Relaxed crystal structures

Cr8Rh (I4/mmm), relaxed in r2SCAN:
{"group": "I4/mmm", "cell": {"a": 8.921, "c": 2.986}, "sites": [["Cr", "8h", 0.3302, 0.3302, 0], ["Cr", "8i", 0.3324, 0, 0], ["Rh", "2a", 0, 0, 0]]}

CrRh3 (Pm-3m), relaxed in r2SCAN:
{"group": "Pm-3m", "cell": {"a": 3.784}, "sites": [["Cr", "1a", 0, 0, 0], ["Rh", "3c", 0, 0.5, 0.5]]}

Ti2CrRh (P4/mmm), relaxed in r2SCAN:
{"group": "P4/mmm", "cell": {"a": 3.041, "c": 6.212}, "sites": [["Ti", "2g", 0, 0, 0.2431], ["Cr", "1c", 0.5, 0.5, 0], ["Rh", "1d", 0.5, 0.5, 0.5]]}

Ti2CrRh (P4/mmm), no spin, relaxed in r2SCAN:
{"group": "P4/mmm", "cell": {"a": 3.025, "c": 6.166}, "sites": [["Ti", "2g", 0, 0, 0.2381], ["Cr", "1c", 0.5, 0.5, 0], ["Rh", "1d", 0.5, 0.5, 0.5]]}

Cr2Rh3 (I4/mmm), relaxed in r2SCAN:
{"group": "I4/mmm", "cell": {"a": 2.695, "c": 18.638}, "sites": [["Cr", "4e", 0, 0, 0.4008], ["Rh", "2a", 0, 0, 0], ["Rh", "4e", 0, 0, 0.1976]]}

Cr3Rh5 (Amm2), relaxed in r2SCAN:
{"group": "Amm2", "cell": {"a": 4.315, "b": 5.407, "c": 9.286}, "sites": [["Cr", "2a", 0, 0, -0.0051], ["Cr", "2a", 0, 0, 0.5], ["Cr", "2b", 0.5, 0, 0.1703], ["Rh", "2b", 0.5, 0, 0.6669], ["Rh", "4d", 0, 0.25, 0.2462], ["Rh", "4e", 0.5, 0.248, 0.418]]}

Rh2CrSn (I4/mmm), relaxed in r2SCAN:
{"group": "I4/mmm", "cell": {"a": 4.108, "c": 7.175}, "sites": [["Rh", "4d", 0, 0.5, 0.25], ["Cr", "2a", 0, 0, 0], ["Sn", "2b", 0, 0, 0.5]]}

Cr5Rh (P4/mmm), relaxed in r2SCAN:
{"group": "P4/mmm", "cell": {"a": 2.967, "c": 9.015}, "sites": [["Cr", "1a", 0, 0, 0], ["Cr", "2g", 0, 0, 0.3234], ["Cr", "2h", 0.5, 0.5, 0.1645], ["Rh", "1d", 0.5, 0.5, 0.5]]}

CrRhAs (P-62m), relaxed in r2SCAN:
{"group": "P-62m", "cell": {"a": 6.438, "c": 3.747}, "sites": [["Cr", "3f", 0.4086, 0, 0], ["Rh", "3g", 0.7448, 0, 0.5], ["As", "1a", 0, 0, 0], ["As", "2d", "1/3", "2/3", 0.5]]}

CrRhGe (P-62m), relaxed in r2SCAN:
{"group": "P-62m", "cell": {"a": 6.443, "c": 3.714}, "sites": [["Cr", "3f", 0.4098, 0, 0], ["Rh", "3g", 0.7447, 0, 0.5], ["Ge", "1a", 0, 0, 0], ["Ge", "2d", "1/3", "2/3", 0.5]]}

Cr12Rh17 (I-43m), relaxed in r2SCAN:
{"group": "I-43m", "cell": {"a": 9.206}, "sites": [["Cr", "24g", 0.0892, 0.0892, 0.2824], ["Rh", "2a", 0, 0, 0], ["Rh", "8c", 0.3301, 0.3301, 0.3301], ["Rh", "24g", 0.1455, 0.1455, 0.5383]]}

Rh2CrIn (Fm-3m), relaxed in r2SCAN:
{"group": "Fm-3m", "cell": {"a": 6.242}, "sites": [["Rh", "8c", 0.25, 0.25, 0.25], ["Cr", "4a", 0, 0, 0], ["In", "4b", 0.5, 0.5, 0.5]]}
